Relaxed structures: In0.875Al0.125As/In0.25Al0.75Sb on In0.875Al0.125As(001)

Each layer is strained to the substrate's lattice, and an alloy is one quasirandom cell.

A superlattice of the two layers (Al20As24In28Sb24), relaxed in r2SCAN:
96
Lattice="8.5334 0 0 0 8.5334 0 0 0 37.474" pbc="T T T"
In 4.282 0.012 0.718
In 8.515 0.013 0.725
In 8.518 4.255 0.727
Al 4.286 4.256 0.808
As 2.132 0.02 2.235
As 2.215 4.248 2.175
As 6.319 4.259 2.209
As 6.399 0.009 2.268
In 2.144 6.389 3.728
In 2.146 2.148 3.791
In 6.389 2.147 3.78
In 6.389 6.389 3.757
As 4.281 2.133 5.335
As 8.52 2.14 5.314
As 0.005 6.393 5.262
As 4.26 6.401 5.28
In 4.289 4.29 6.833
In 8.51 4.289 6.827
In 4.288 8.51 6.837
In 8.51 8.51 6.834
As 2.131 4.268 8.312
As 2.14 8.532 8.334
As 6.401 4.371 8.405
As 6.39 8.429 8.427
In 2.153 2.145 9.841
In 6.385 2.145 9.842
In 2.15 6.388 9.843
Al 6.386 6.386 9.843
As 8.434 6.403 11.234
As 0.005 2.126 11.333
As 4.367 6.31 11.305
As 4.267 2.221 11.401
Al 4.28 4.289 12.754
In 8.523 4.292 12.802
In 4.28 8.507 12.803
In 8.521 8.503 12.82
As 2.26 4.295 14.188
As 6.274 4.272 14.196
As 2.14 8.511 14.334
As 6.395 8.529 14.347
In 2.181 2.182 15.782
In 6.358 2.182 15.785
In 2.182 6.355 15.836
In 6.357 6.352 15.798
As 8.526 2.255 17.264
As 8.515 6.28 17.291
As 4.281 2.143 17.407
As 4.293 6.392 17.436
Al 4.304 0.008 18.715
In 8.495 0.008 18.684
Al 4.298 4.259 18.741
Al 8.498 4.259 18.696
Sb 2.118 4.263 20.206
Sb 2.212 0.003 20.274
Sb 6.32 0.015 20.424
Sb 6.411 4.251 20.355
Al 6.393 6.382 21.935
In 2.138 2.155 21.99
Al 6.393 2.151 21.985
In 2.139 6.378 21.984
Sb 8.448 2.133 23.649
Sb 4.373 6.391 23.622
Sb 8.428 6.399 23.612
Sb 4.351 2.141 23.658
Al 4.305 4.281 25.194
Al 8.489 4.281 25.195
Al 4.307 8.517 25.19
Al 8.492 8.518 25.192
Sb 2.138 4.349 26.694
Sb 2.134 8.45 26.703
Sb 6.399 0 26.816
Sb 6.39 4.266 26.808
In 2.149 2.138 28.379
Al 6.386 2.138 28.37
Al 2.148 6.394 28.368
Al 6.389 6.395 28.369
Sb 8.524 6.334 29.908
Sb 8.433 2.2 29.999
Sb 4.281 6.404 29.965
Sb 4.369 2.126 30.055
Al 4.315 4.289 31.568
Al 8.474 4.294 31.58
Al 4.324 8.508 31.586
In 8.473 8.507 31.645
Sb 2.132 4.273 33.029
Sb 6.388 4.294 33.234
Sb 2.243 8.529 33.164
Sb 6.28 8.513 33.367
In 2.18 2.182 34.843
Al 6.353 2.177 34.849
In 2.181 6.353 34.857
Al 6.353 6.361 34.902
Sb 8.453 2.136 36.423
Sb 8.465 6.399 36.456
Sb 4.35 2.257 36.564
Sb 4.338 6.279 36.596
